Relaxed point defects in Cu2InGaS4 (I-42m)

Each is one defect in a periodic cell, named by the atoms that it adds and removes. Nearby atoms may have rearranged, and its site needn't be the most stable one. Unless it was free, the lattice is the bulk crystal's, which may come from another functional.

S in place of one In atom (Cu12Ga6In5S25, charge +1), loosely relaxed in r2SCAN:
48
Lattice="2.7132 -8.1397 -5.3865 2.7132 8.1397 -5.3865 8.1397 -2.7132 5.3865" pbc="T T T"
Cu 5.512 -2.698 -8.107
Cu 5.351 2.69 -8.108
S 6.712 1.252 -6.873
S 6.704 -4.173 -6.81
S 4.166 -1.286 -6.838
S 9.613 -1.279 -6.803
S 4.146 4.151 -6.814
Ga 5.393 -5.466 -5.399
In 2.731 -2.716 -5.4
In 8.129 -2.722 -5.406
Ga 5.444 -0.001 -5.419
In 2.714 2.701 -5.372
Ga 5.422 5.46 -5.353
S 4.141 -4.163 -3.962
S 6.713 -1.27 -3.976
S 12.055 -1.256 -3.95
S 4.204 1.286 -3.977
S 6.739 4.127 -3.979
S 6.713 -6.688 -3.941
S 9.578 -4.13 -3.936
S 9.572 1.343 -3.931
S 4.244 6.632 -3.888
Cu 5.471 -8.224 -2.738
Cu 8.152 -5.423 -2.681
Cu 5.431 -2.714 -2.708
Cu 10.875 -2.668 -2.699
Cu 2.752 0.044 -2.697
Cu 8.156 0.001 -2.704
Cu 5.472 2.735 -2.681
S 1.553 1.467 -1.515
S 9.433 -6.872 -1.436
S 6.879 -3.976 -1.448
S 4 -1.459 -1.441
S 9.408 -1.439 -1.421
S 6.87 1.422 -1.426
S 9.362 4.039 -1.388
In 5.422 -5.434 -0.053
S 10.352 5.277 -0.121
Ga 8.125 -8.092 0.016
Ga 8.129 -2.708 0.005
In 5.396 -0.003 0.007
Ga 8.066 2.655 0.076
S 9.442 -3.969 1.419
S 6.886 -1.414 1.438
S 9.435 1.451 1.441
Cu 5.432 -2.714 2.649
Cu 8.171 -5.362 2.739
Cu 8.226 -0.039 2.759

Cu in place of one S atom (Cu13Ga6In6S23, charge +1), relaxed in r2SCAN:
48
Lattice="2.7132 -8.1397 -5.3865 2.7132 8.1397 -5.3865 8.1397 -2.7132 5.3865" pbc="T T T"
Cu 5.383 -2.746 -8.051
Cu 6.565 1.17 -7.223
S 6.689 -4.171 -6.809
S 4.18 -1.264 -6.812
S 9.556 -1.315 -6.785
S 4.11 4.14 -6.791
In 7.968 2.535 -5.548
Ga 5.41 -5.447 -5.407
Ga 5.469 0.044 -5.38
Ga 10.827 0.011 -5.376
Ga 5.445 5.403 -5.387
In 8.096 -2.747 -5.34
S 6.711 -6.679 -3.95
S 9.521 1.264 -3.99
S 6.7 4.103 -4
S 9.573 -4.164 -3.944
S 4.176 -4.145 -3.948
S 6.684 -1.268 -3.935
S 12.099 -1.332 -3.942
S 4.158 1.275 -3.943
S 4.11 6.675 -3.945
Cu 5.638 -8.332 -2.925
Cu 2.5 -5.203 -2.943
Cu 8.148 -5.415 -2.658
Cu 5.452 -2.713 -2.665
Cu 2.708 -0.003 -2.715
Cu 8.14 -0.009 -2.681
Cu 5.428 2.724 -2.691
Cu 10.816 2.673 -2.737
Cu 8.09 5.386 -2.702
Cu 10.818 -2.764 -2.628
S 9.407 -6.885 -1.42
S 6.823 -4.031 -1.418
S 9.37 -1.477 -1.413
S 3.97 -1.444 -1.437
S 1.429 1.425 -1.444
S 6.852 1.433 -1.43
S 9.393 3.956 -1.444
In 10.841 -5.41 -0.005
Ga 8.085 -2.758 0.018
In 10.803 -0.05 0.025
In 5.437 -0.022 -0.01
Ga 8.12 2.696 0.006
S 9.401 -4.004 1.442
S 6.834 -1.46 1.448
S 9.393 1.424 1.442
Cu 8.108 -0.018 2.695
In 8.122 -2.737 5.343

Cu in place of one S atom (Cu13Ga6In6S23, charge -1), loosely relaxed in r2SCAN:
48
Lattice="2.7132 -8.1397 -5.3865 2.7132 8.1397 -5.3865 8.1397 -2.7132 5.3865" pbc="T T T"
In 5.401 -0.017 -10.714
Cu 5.385 -2.748 -8.042
Cu 6.608 1.145 -7.245
S 6.684 -4.202 -6.82
S 3.954 -1.472 -6.807
S 9.568 -1.379 -6.765
S 4.132 4.192 -6.753
Ga 5.35 0.037 -5.669
Ga 5.404 -5.442 -5.377
In 8.022 -2.722 -5.322
Ga 10.761 -0.022 -5.325
In 2.727 2.69 -5.343
Ga 5.484 5.396 -5.306
S 6.752 -6.679 -3.962
S 9.55 -4.16 -3.977
S 6.6 -1.224 -4.014
S 4.128 1.224 -3.967
S 9.524 1.304 -3.986
S 6.76 4.065 -4.014
S 4.169 -4.157 -3.91
S 12.075 -1.314 -3.897
S 4.139 6.694 -3.878
Cu 5.719 -8.332 -2.881
Cu 2.496 -5.205 -2.864
Cu 8.111 -0.019 -2.762
Cu 5.411 2.706 -2.754
Cu 5.447 -2.669 -2.662
Cu 2.71 -0.006 -2.668
Cu 10.805 2.673 -2.691
Cu 8.128 5.347 -2.719
Cu 8.167 -5.415 -2.633
Cu 10.797 -2.766 -2.637
S 6.987 -3.859 -1.465
S 6.861 1.439 -1.451
S 9.341 -6.957 -1.404
S 3.97 -1.439 -1.399
S 9.424 -1.38 -1.435
S 1.413 1.412 -1.388
S 9.418 3.976 -1.396
In 5.372 -5.571 -0.438
Ga 8.182 -2.677 0.005
In 5.467 -0.012 -0.02
Ga 8.112 2.701 0
In 10.727 -5.512 0.06
S 9.384 1.418 1.431
S 9.38 -3.983 1.478
S 6.859 -1.45 1.451
Cu 8.128 -0.018 2.72

Cu in place of one S atom (Cu13Ga6In6S23, charge -3), loosely relaxed in r2SCAN:
48
Lattice="2.7132 -8.1397 -5.3865 2.7132 8.1397 -5.3865 8.1397 -2.7132 5.3865" pbc="T T T"
Cu 5.44 -2.864 -7.997
Cu 6.885 1.371 -7.238
S 4.113 -1.36 -6.903
S 9.619 -1.409 -6.754
S 6.683 -4.313 -6.719
S 4.231 4.115 -6.749
Ga 5.567 0.181 -5.763
Ga 10.824 -0.002 -5.372
In 8.074 2.624 -5.431
In 2.772 2.657 -5.36
Ga 5.239 -5.403 -5.254
In 8.067 -2.772 -5.332
In 2.79 8.094 -5.322
S 6.682 -1.215 -4.069
S 9.541 -4.252 -3.98
S 4.009 -3.892 -4.018
S 12.124 -1.322 -3.988
S 4.215 1.204 -4.01
S 4.14 6.529 -3.964
S 9.734 1.267 -3.881
S 6.712 4.181 -3.823
S 5.848 -6.377 -3.289
Cu 2.521 -5.203 -2.966
Cu 5.668 -8.55 -2.894
Cu 8.21 -0.069 -2.804
Cu 7.973 -5.486 -2.74
Cu 10.831 -2.777 -2.738
Cu 5.459 -2.589 -2.671
Cu 2.784 -0.032 -2.68
Cu 5.445 2.634 -2.682
S 9.327 -6.912 -1.49
S 7.029 1.422 -1.547
S 6.941 -3.853 -1.427
S 9.486 -1.439 -1.446
S 1.435 1.422 -1.402
S 9.51 3.969 -1.39
S 4.029 -1.405 -1.35
In 10.697 -5.323 -0.145
Ga 8.155 2.661 -0.069
Ga 2.878 -2.756 0.011
Ga 8.135 -2.638 0.004
In 5.32 0.43 0.344
S 9.416 -3.936 1.428
S 6.917 -1.451 1.439
S 9.427 1.392 1.411
Cu 5.554 -2.751 2.692
Cu 8.146 -0.023 2.706
Cu 8.269 -5.428 2.751

Cu in place of one Ga atom (Cu13Ga5In6S24, charge -2), relaxed in r2SCAN:
48
Lattice="2.7132 -8.1397 -5.3865 2.7132 8.1397 -5.3865 8.1397 -2.7132 5.3865" pbc="T T T"
In 5.415 0.004 -10.726
Cu 5.398 -2.711 -8.069
Cu 8.132 0.015 -8.065
S 6.702 -4.143 -6.806
S 9.569 -1.291 -6.806
S 4.175 -1.248 -6.837
S 6.688 1.262 -6.84
S 4.145 4.142 -6.803
In 2.776 -2.646 -5.477
In 8.085 2.649 -5.462
Ga 5.417 -5.404 -5.391
Cu 5.432 0.008 -5.406
Ga 10.831 0.002 -5.389
Ga 5.426 5.412 -5.383
In 8.06 -2.651 -5.311
In 2.776 2.645 -5.309
S 6.709 -6.706 -3.985
S 4.136 -4.133 -3.978
S 9.568 -4.149 -3.98
S 9.568 1.282 -3.96
S 6.715 4.142 -3.964
S 6.675 -1.251 -3.936
S 12.103 -1.26 -3.947
S 4.178 1.256 -3.929
S 4.161 6.691 -3.948
Cu 2.737 -5.428 -2.688
Cu 8.141 -5.428 -2.702
Cu 5.456 -2.717 -2.702
Cu 10.849 -2.74 -2.678
Cu 2.719 0.026 -2.705
Cu 8.142 -0.038 -2.705
Cu 5.404 2.714 -2.697
Cu 8.138 5.425 -2.691
S 9.403 -6.873 -1.422
S 6.878 -3.994 -1.411
S 3.978 -1.456 -1.434
S 9.429 -1.438 -1.407
S 1.419 1.43 -1.41
S 6.883 1.442 -1.449
S 9.424 3.989 -1.42
Ga 8.16 -2.72 0.001
In 5.43 0.001 -0.04
Ga 8.129 2.709 0.002
S 9.424 -4.001 1.426
S 6.86 -1.435 1.419
S 9.409 1.433 1.411
Cu 8.145 -5.433 2.693
Cu 8.137 0.004 2.696

Cu in place of one Ga atom (Cu13Ga5In6S24, charge -1, atomic moments summing to 0.9 μB), relaxed in r2SCAN:
48
Lattice="2.7132 -8.1397 -5.3865 2.7132 8.1397 -5.3865 8.1397 -2.7132 5.3865" pbc="T T T"
In 5.418 0.002 -10.742
Cu 5.394 -2.71 -8.064
S 6.699 -4.143 -6.812
S 9.568 -1.281 -6.811
S 4.169 -1.249 -6.836
S 6.687 1.26 -6.84
S 4.148 4.137 -6.804
In 2.759 -2.658 -5.465
In 8.089 2.659 -5.453
Ga 5.417 -5.414 -5.393
Cu 5.431 0.011 -5.4
Ga 10.836 0.006 -5.39
Ga 5.424 5.408 -5.377
In 8.068 -2.651 -5.328
In 2.776 2.647 -5.318
S 6.712 -6.7 -3.985
S 4.143 -4.132 -3.981
S 9.566 -4.144 -3.981
S 12.112 -1.261 -3.951
S 9.567 1.281 -3.962
S 6.711 4.137 -3.959
S 6.665 -1.243 -3.934
S 4.183 1.244 -3.925
S 4.155 6.695 -3.949
Cu 5.424 -8.116 -2.684
Cu 2.742 -5.423 -2.69
Cu 8.143 -5.422 -2.7
Cu 5.458 -2.708 -2.699
Cu 10.851 -2.736 -2.681
Cu 2.724 0.025 -2.696
Cu 8.138 -0.045 -2.701
Cu 5.399 2.703 -2.686
Cu 10.861 2.704 -2.691
Cu 8.136 5.425 -2.688
S 9.401 -6.87 -1.43
S 6.873 -3.992 -1.419
S 3.973 -1.461 -1.429
S 9.43 -1.44 -1.413
S 1.424 1.43 -1.421
S 6.886 1.441 -1.44
S 9.423 3.987 -1.425
Ga 8.151 -2.721 0.004
In 5.428 -0.004 -0.032
Ga 8.14 2.712 0.002
S 9.422 -4 1.424
S 6.86 -1.437 1.421
S 9.416 1.427 1.413
Cu 8.136 0.007 2.699

Cu in place of one In atom (Cu13Ga6In5S24, charge -2), relaxed in r2SCAN:
48
Lattice="2.7132 -8.1397 -5.3865 2.7132 8.1397 -5.3865 8.1397 -2.7132 5.3865" pbc="T T T"
Cu 5.459 -2.693 -8.151
Cu 8.099 -0.051 -8.126
Cu 5.388 2.679 -8.135
S 6.673 -4.163 -6.824
S 4.151 -1.287 -6.827
S 9.577 -1.259 -6.819
S 6.703 1.272 -6.824
S 4.177 4.147 -6.82
Ga 5.354 -5.499 -5.446
In 8.145 -2.731 -5.425
Ga 5.417 0.002 -5.405
In 8.127 2.704 -5.361
Ga 10.919 -0.071 -5.331
Ga 5.357 5.498 -5.331
S 12.218 -1.367 -4.054
S 4.054 6.791 -4.056
S 6.69 -6.701 -3.968
S 4.159 -4.157 -3.965
S 9.571 -4.154 -3.97
S 6.705 -1.277 -3.975
S 4.142 1.269 -3.962
S 9.599 1.278 -3.954
S 6.701 4.174 -3.955
Cu 10.893 -2.685 -2.756
Cu 8.139 -5.438 -2.704
Cu 5.429 -2.716 -2.69
Cu 8.147 0.006 -2.697
Cu 5.429 2.719 -2.693
Cu 2.678 0.035 -2.645
Cu 10.823 2.742 -2.631
Cu 8.175 5.396 -2.643
S 9.409 -6.877 -1.43
S 6.869 -3.995 -1.42
S 9.426 -1.455 -1.436
S 3.99 -1.443 -1.426
S 6.882 1.454 -1.421
S 1.349 1.345 -1.344
S 9.511 4.083 -1.341
Ga 8.219 2.795 -0.05
In 10.848 -5.443 -0.003
Ga 8.146 -2.712 0.012
In 5.425 0.01 -0.004
In 10.853 0.026 -0.009
S 9.421 -3.994 1.435
S 6.863 -1.435 1.428
S 9.394 1.431 1.422
Cu 8.182 -0.038 2.736
Cu 8.141 -2.706 5.37

Cu in place of one In atom (Cu13Ga6In5S24, charge -1, atomic moments summing to 0.9 μB), relaxed in r2SCAN:
48
Lattice="2.7132 -8.1397 -5.3865 2.7132 8.1397 -5.3865 8.1397 -2.7132 5.3865" pbc="T T T"
Cu 5.463 -2.687 -8.144
Cu 8.098 -0.052 -8.121
Cu 5.383 2.669 -8.122
S 6.669 -4.164 -6.83
S 4.149 -1.29 -6.825
S 9.574 -1.268 -6.824
S 6.705 1.272 -6.815
S 4.169 4.145 -6.824
Ga 5.352 -5.49 -5.441
In 2.712 -2.727 -5.384
In 8.135 -2.735 -5.414
Ga 5.415 -0.004 -5.398
In 8.133 2.71 -5.359
Ga 10.922 -0.072 -5.343
Ga 5.356 5.503 -5.346
S 6.687 -6.701 -3.971
S 4.153 -4.16 -3.96
S 9.574 -4.152 -3.969
S 12.224 -1.377 -4.048
S 6.705 -1.277 -3.971
S 4.144 1.273 -3.961
S 9.608 1.27 -3.955
S 6.691 4.184 -3.956
S 4.045 6.798 -4.049
Cu 8.144 -5.44 -2.703
Cu 5.426 -2.715 -2.688
Cu 10.898 -2.682 -2.746
Cu 8.149 0.009 -2.695
Cu 5.431 2.725 -2.692
Cu 2.678 0.038 -2.647
Cu 10.823 2.744 -2.631
Cu 8.177 5.397 -2.641
S 9.416 -6.881 -1.432
S 6.869 -3.997 -1.427
S 9.428 -1.453 -1.445
S 3.988 -1.436 -1.429
S 6.885 1.459 -1.43
S 1.344 1.341 -1.345
S 9.509 4.08 -1.342
Ga 8.148 -2.713 0
In 5.431 0.018 -0.009
In 10.851 0.013 -0.008
Ga 8.208 2.785 -0.042
S 9.418 -3.99 1.431
S 6.866 -1.436 1.422
S 9.402 1.43 1.421
Cu 8.183 -0.037 2.734
Cu 8.144 -2.705 5.367

Ga in place of one S atom (Cu12Ga7In6S23, charge +1), loosely relaxed in r2SCAN:
48
Lattice="2.7132 -8.1397 -5.3865 2.7132 8.1397 -5.3865 8.1397 -2.7132 5.3865" pbc="T T T"
Cu 5.408 -2.736 -8.058
Ga 6.681 1.256 -7.013
S 6.696 -4.179 -6.825
S 3.999 -1.444 -6.819
S 9.526 -1.299 -6.773
S 4.186 4.143 -6.781
Ga 5.293 -0.106 -5.511
Ga 5.42 -5.426 -5.39
In 8.068 -2.753 -5.328
Ga 10.785 0.012 -5.343
In 2.724 2.702 -5.342
S 9.58 -4.156 -3.965
S 6.668 -1.224 -3.983
S 4.172 1.244 -3.968
S 9.557 1.319 -3.952
S 6.747 4.12 -3.955
S 6.735 -6.657 -3.939
S 4.2 -4.129 -3.912
S 12.09 -1.321 -3.934
S 4.127 6.671 -3.937
Cu 5.629 -8.297 -2.911
Cu 2.555 -5.252 -2.91
Cu 5.474 -2.667 -2.658
Cu 2.74 0.017 -2.662
Cu 8.148 0.003 -2.705
Cu 5.423 2.719 -2.708
Cu 10.868 2.687 -2.658
Cu 8.118 5.429 -2.675
Cu 8.182 -5.413 -2.649
Cu 10.832 -2.744 -2.65
S 7.014 -3.848 -1.46
S 9.371 -6.929 -1.406
S 3.999 -1.424 -1.405
S 9.448 -1.387 -1.433
S 1.441 1.441 -1.413
S 6.869 1.447 -1.435
S 9.418 3.985 -1.426
In 5.52 -5.354 -0.191
Ga 2.79 -2.737 0.038
Ga 8.199 -2.635 0.034
In 5.473 0.008 -0.001
Ga 8.137 2.708 0.001
In 10.738 -5.488 0.061
S 9.408 1.429 1.429
S 9.412 -3.958 1.48
S 6.864 -1.425 1.464
Cu 8.143 0.005 2.711
In 8.137 -2.72 5.377

Ga in place of one S atom (Cu12Ga7In6S23, charge +3), loosely relaxed in r2SCAN:
48
Lattice="2.7132 -8.1397 -5.3865 2.7132 8.1397 -5.3865 8.1397 -2.7132 5.3865" pbc="T T T"
Cu 5.386 -2.732 -8.063
Ga 6.526 1.114 -7.339
S 4.132 4.122 -6.85
S 6.652 -4.166 -6.81
S 4.124 -1.327 -6.812
S 9.525 -1.332 -6.844
Ga 5.399 -5.458 -5.411
In 8.102 -2.78 -5.367
Ga 5.263 -0.172 -5.229
S 12.078 -1.352 -4.026
S 4.071 6.651 -4.017
S 6.69 -6.679 -3.935
S 4.172 -4.153 -3.946
S 9.573 -4.163 -3.942
S 6.701 -1.298 -3.915
S 9.512 1.147 -3.95
S 4.127 1.271 -3.931
S 6.537 4.086 -3.943
Cu 5.585 -8.351 -2.973
Cu 2.502 -5.263 -2.983
Cu 10.803 2.667 -2.768
Cu 8.091 5.346 -2.78
Cu 8.146 -5.424 -2.679
Cu 10.865 -2.762 -2.667
Cu 5.434 -2.733 -2.654
Cu 2.687 -0.012 -2.7
Cu 8.082 -0.035 -2.614
Cu 5.347 2.658 -2.608
S 9.384 -6.911 -1.468
S 9.472 -1.414 -1.467
S 1.426 1.435 -1.468
S 9.359 3.922 -1.473
S 6.92 -3.953 -1.437
S 3.982 -1.438 -1.449
S 6.828 1.42 -1.416
Ga 8.09 -8.145 -0.073
Ga 2.72 -2.732 -0.073
In 10.78 -5.479 -0.008
Ga 8.218 -2.627 -0.044
In 5.425 -0.019 0.012
In 10.824 0.013 0.022
Ga 8.1 2.677 0.017
In 5.923 -4.902 0.582
S 9.392 -3.992 1.415
S 6.855 -1.477 1.423
S 9.389 1.427 1.439
Cu 8.113 -0.024 2.669
In 8.106 -2.746 5.257

Ga in place of one S atom (Cu12Ga7In6S23, charge -1), loosely relaxed in r2SCAN:
48
Lattice="2.7132 -8.1397 -5.3865 2.7132 8.1397 -5.3865 8.1397 -2.7132 5.3865" pbc="T T T"
In 5.404 -0.011 -10.729
Cu 5.366 -2.722 -8.025
Ga 6.61 1.203 -7.301
S 6.685 -4.167 -6.816
S 4.073 -1.323 -6.783
S 9.466 -1.266 -6.842
S 4.192 4.038 -6.81
In 7.996 2.543 -5.536
Ga 5.402 -5.423 -5.4
Ga 10.721 0.03 -5.4
Ga 5.484 0.118 -5.419
Ga 5.471 5.316 -5.367
In 8.057 -2.712 -5.34
In 2.723 2.653 -5.317
S 6.775 -6.676 -4.035
S 9.565 -4.15 -3.978
S 4.163 -4.079 -4.006
S 11.992 -1.306 -4.025
S 4.109 6.581 -4.013
S 6.661 -1.301 -3.901
S 4.097 1.243 -3.852
S 9.572 1.285 -3.916
S 6.73 4.133 -3.919
Cu 5.579 -8.285 -3.036
Cu 2.534 -5.261 -3.049
Cu 8.133 -5.391 -2.672
Cu 10.825 -2.749 -2.653
Cu 8.153 -0.048 -2.719
Cu 5.422 2.71 -2.695
Cu 8.116 5.434 -2.654
Cu 5.454 -2.744 -2.618
Cu 2.675 -0.05 -2.637
Cu 10.875 2.646 -2.631
S 6.89 1.427 -1.454
S 9.345 -6.913 -1.444
S 6.914 -3.975 -1.374
S 3.965 -1.484 -1.405
S 9.42 -1.439 -1.392
S 1.401 1.423 -1.397
S 9.416 3.975 -1.426
In 10.764 -5.426 -0.051
In 5.47 -0.041 -0.05
Ga 8.145 -2.73 0.025
Ga 8.124 2.704 -0.003
S 9.396 1.432 1.432
S 9.388 -4.02 1.474
S 6.856 -1.447 1.454
Cu 8.128 -0.004 2.705

Ga in place of one S atom (Cu12Ga7In6S23, charge -3), loosely relaxed in r2SCAN:
48
Lattice="2.7132 -8.1397 -5.3865 2.7132 8.1397 -5.3865 8.1397 -2.7132 5.3865" pbc="T T T"
In 5.793 0.221 -10.031
Cu 5.326 -2.845 -8.018
Ga 6.313 1.383 -7.345
S 9.439 -1.26 -6.913
S 6.741 -4.229 -6.818
S 4.06 -1.374 -6.83
S 4.013 4.273 -6.843
In 8.08 2.366 -5.759
Ga 5.538 0.065 -5.502
Ga 5.415 -5.439 -5.422
In 8.108 -2.709 -5.387
Ga 10.682 0.018 -5.431
In 2.81 2.668 -5.376
Ga 5.56 5.169 -5.393
S 4.153 -4.073 -4.057
S 6.721 -6.759 -4.039
S 9.557 -4.176 -3.99
S 11.895 -1.153 -3.982
S 6.892 3.949 -4.026
S 6.705 -1.341 -3.916
S 4.129 1.202 -3.888
S 9.579 1.354 -3.936
S 4.263 6.237 -3.938
Cu 5.28 -8.199 -2.954
Cu 2.413 -5.049 -2.949
Cu 8.195 -0.041 -2.766
Cu 8.104 -5.437 -2.745
Cu 5.446 -2.752 -2.653
Cu 10.842 -2.75 -2.708
Cu 5.49 2.663 -2.735
Cu 2.671 -0.033 -2.607
Cu 10.657 2.924 -2.593
Cu 8.095 5.349 -2.621
S 9.326 -6.927 -1.484
S 6.937 -3.979 -1.43
S 3.987 -1.502 -1.41
S 9.438 -1.443 -1.397
S 6.959 1.428 -1.447
S 1.367 1.401 -1.342
S 9.487 4.214 -1.163
In 10.732 -5.459 -0.061
In 5.487 -0.02 -0.066
Ga 8.14 -2.721 -0.002
Ga 8.216 2.759 -0.015
S 9.386 -3.989 1.45
S 6.813 -1.495 1.43
S 9.368 1.34 1.41
Cu 8.094 -0.082 2.697

Ga in place of one S atom (Cu12Ga7In6S23, charge -2, atomic moments summing to 0.6 μB), loosely relaxed in r2SCAN:
48
Lattice="2.7132 -8.1397 -5.3865 2.7132 8.1397 -5.3865 8.1397 -2.7132 5.3865" pbc="T T T"
In 5.403 0.011 -10.666
Cu 5.377 -2.721 -8.04
Ga 6.57 1.188 -7.317
S 6.681 -4.176 -6.802
S 4.08 -1.318 -6.795
S 9.523 -1.324 -6.848
S 4.113 4.138 -6.818
In 7.927 2.515 -5.584
Ga 5.4 -5.438 -5.377
In 8.075 -2.699 -5.354
Ga 10.704 0.017 -5.405
Ga 5.544 0.124 -5.433
Ga 5.445 5.331 -5.366
In 2.76 2.659 -5.342
S 6.761 -6.723 -4.029
S 9.567 -4.164 -3.98
S 4.141 -4.093 -4.009
S 11.996 -1.254 -4.012
S 4.131 6.599 -3.999
S 6.672 -1.33 -3.885
S 4.098 1.241 -3.853
S 9.554 1.295 -3.941
S 6.718 4.146 -3.925
Cu 5.542 -8.264 -2.904
Cu 2.547 -5.255 -2.913
Cu 8.126 -5.418 -2.696
Cu 10.837 -2.741 -2.677
Cu 8.164 -0.05 -2.726
Cu 5.422 2.711 -2.696
Cu 10.814 2.708 -2.677
Cu 5.448 -2.769 -2.613
Cu 2.677 -0.053 -2.633
S 6.906 1.434 -1.458
S 9.346 -6.925 -1.446
S 6.917 -4.002 -1.376
S 3.972 -1.49 -1.407
S 9.432 -1.44 -1.396
S 1.396 1.412 -1.384
S 9.424 4.005 -1.4
In 10.784 -5.441 -0.068
In 5.468 -0.028 -0.063
Ga 8.151 -2.74 0.003
Ga 8.143 2.709 -0.005
S 6.869 -1.448 1.426
S 9.401 1.417 1.423
S 9.401 -4.016 1.452
Cu 5.435 -2.717 2.694
Cu 8.131 -0.014 2.704

Ga in place of one Cu atom (Cu11Ga7In6S24, charge +2), loosely relaxed in r2SCAN:
48
Lattice="2.7132 -8.1397 -5.3865 2.7132 8.1397 -5.3865 8.1397 -2.7132 5.3865" pbc="T T T"
Cu 5.43 -2.726 -8.075
Ga 5.426 2.705 -8.084
S 6.686 -4.15 -6.801
S 4.167 -1.285 -6.822
S 9.578 -1.28 -6.81
S 6.712 1.274 -6.821
S 4.151 4.138 -6.818
Ga 5.468 -5.484 -5.412
In 8.139 -2.726 -5.37
Ga 5.365 -0.033 -5.338
S 4.13 -4.14 -3.953
S 9.598 -4.143 -3.953
S 6.693 -1.269 -3.954
S 12.138 -1.293 -3.96
S 9.562 1.255 -3.953
S 6.708 -6.702 -3.947
S 4.151 1.286 -3.935
S 6.695 4.134 -3.925
S 4.162 6.67 -3.948
Cu 5.443 -8.159 -2.724
Cu 8.154 -5.42 -2.71
Cu 5.43 -2.694 -2.675
Cu 10.857 -2.729 -2.665
Cu 2.705 0.006 -2.692
Cu 8.123 -0.005 -2.679
Cu 5.413 2.713 -2.653
S 9.421 -6.877 -1.462
S 6.874 -3.985 -1.456
S 9.405 -1.452 -1.449
S 3.987 -1.429 -1.435
S 6.869 1.444 -1.432
S 1.433 1.451 -1.441
S 9.415 3.977 -1.441
In 10.776 -5.371 -0.054
In 0.063 -0.067 -0.06
Ga 8.105 -8.085 -0.048
In 5.482 -5.358 0.045
Ga 2.794 -2.686 0.037
Ga 8.12 -2.701 -0.008
In 5.448 0.005 0.001
Ga 8.135 2.711 -0.002
In 10.777 -0.061 0.051
S 9.401 -3.972 1.434
S 6.861 -1.443 1.431
S 9.42 1.454 1.434
Cu 8.122 -5.428 2.662
Cu 5.427 -2.712 2.689
Cu 8.148 -0.002 2.662

Ga in place of one Cu atom (Cu11Ga7In6S24, charge +1, atomic moments summing to 0.7 μB), relaxed in r2SCAN:
48
Lattice="2.7132 -8.1397 -5.3865 2.7132 8.1397 -5.3865 8.1397 -2.7132 5.3865" pbc="T T T"
Cu 5.427 -2.726 -8.076
S 6.707 -4.147 -6.826
S 4.179 -1.254 -6.849
S 9.562 -1.282 -6.828
S 6.739 1.265 -6.766
S 4.141 4.157 -6.775
Ga 5.475 -5.466 -5.43
In 8.139 -2.718 -5.372
Ga 5.392 -0.044 -5.336
S 6.702 -6.7 -3.959
S 4.147 -4.124 -4.008
S 9.589 -4.15 -3.958
S 12.107 -1.297 -3.997
S 6.697 -1.292 -3.934
S 9.589 1.234 -3.93
S 4.151 1.272 -3.941
S 6.688 4.139 -3.927
S 4.149 6.687 -3.936
Cu 5.428 -8.138 -2.72
Ga 2.725 -5.438 -2.699
Cu 8.146 -5.425 -2.712
Cu 5.41 -2.721 -2.672
Cu 10.848 -2.717 -2.677
Cu 2.705 -0.002 -2.696
Cu 8.125 -0.013 -2.678
Cu 5.417 2.701 -2.67
Cu 8.137 5.421 -2.695
S 9.406 -6.879 -1.46
S 6.879 -3.982 -1.456
S 9.416 3.965 -1.451
S 3.984 -1.436 -1.431
S 9.415 -1.444 -1.431
S 1.44 1.449 -1.45
S 6.872 1.441 -1.433
Ga 8.09 -8.1 -0.054
In 10.795 -5.356 -0.073
Ga 8.122 -2.701 -0.008
In 0.047 -0.058 -0.049
In 5.445 0.005 0.001
Ga 8.138 2.717 -0.005
In 5.503 -5.367 0.073
Ga 2.776 -2.674 0.057
In 10.79 -0.036 0.071
S 9.394 -3.972 1.432
S 6.856 -1.447 1.432
S 9.396 1.46 1.45
Cu 8.145 -5.442 2.664
Cu 8.137 -0.006 2.673

In in place of one S atom (Cu12Ga6In7S23, charge +1), loosely relaxed in r2SCAN:
48
Lattice="2.7132 -8.1397 -5.3865 2.7132 8.1397 -5.3865 8.1397 -2.7132 5.3865" pbc="T T T"
Cu 5.382 -2.759 -8.057
In 6.647 1.232 -7.097
S 6.673 -4.2 -6.832
S 3.95 -1.491 -6.821
S 9.505 -1.344 -6.782
S 4.164 4.134 -6.78
Ga 5.2 -0.175 -5.457
Ga 5.398 -5.448 -5.404
Ga 10.738 -0.015 -5.366
Ga 5.489 5.385 -5.36
In 8.039 -2.773 -5.334
In 2.71 2.691 -5.343
S 6.732 -6.675 -3.962
S 9.563 -4.167 -3.977
S 12.049 -1.345 -3.967
S 6.646 -1.248 -3.978
S 6.726 4.116 -3.951
S 4.101 6.644 -3.957
S 4.182 -4.14 -3.926
S 4.131 1.229 -3.944
S 9.556 1.295 -3.943
Cu 5.721 -8.414 -3.031
Cu 2.424 -5.161 -3.043
Cu 8.169 -5.43 -2.66
Cu 5.454 -2.688 -2.654
Cu 2.703 -0.008 -2.655
Cu 8.13 -0.01 -2.713
Cu 5.406 2.708 -2.715
Cu 10.856 2.672 -2.663
Cu 8.113 5.41 -2.687
Cu 10.813 -2.767 -2.648
S 7.029 -3.841 -1.476
S 6.854 1.435 -1.453
S 9.331 -6.96 -1.423
S 3.978 -1.445 -1.418
S 9.443 -1.393 -1.443
S 1.412 1.423 -1.417
S 9.395 3.961 -1.437
In 5.571 -5.313 -0.142
Ga 8.196 -2.633 0.026
In 5.469 -0.017 -0.025
Ga 8.114 2.693 -0.007
In 10.821 5.393 -0.03
In 10.684 -5.523 0.053
S 9.386 1.416 1.42
S 9.386 -3.973 1.473
S 6.853 -1.439 1.458
Cu 8.127 -0.007 2.707
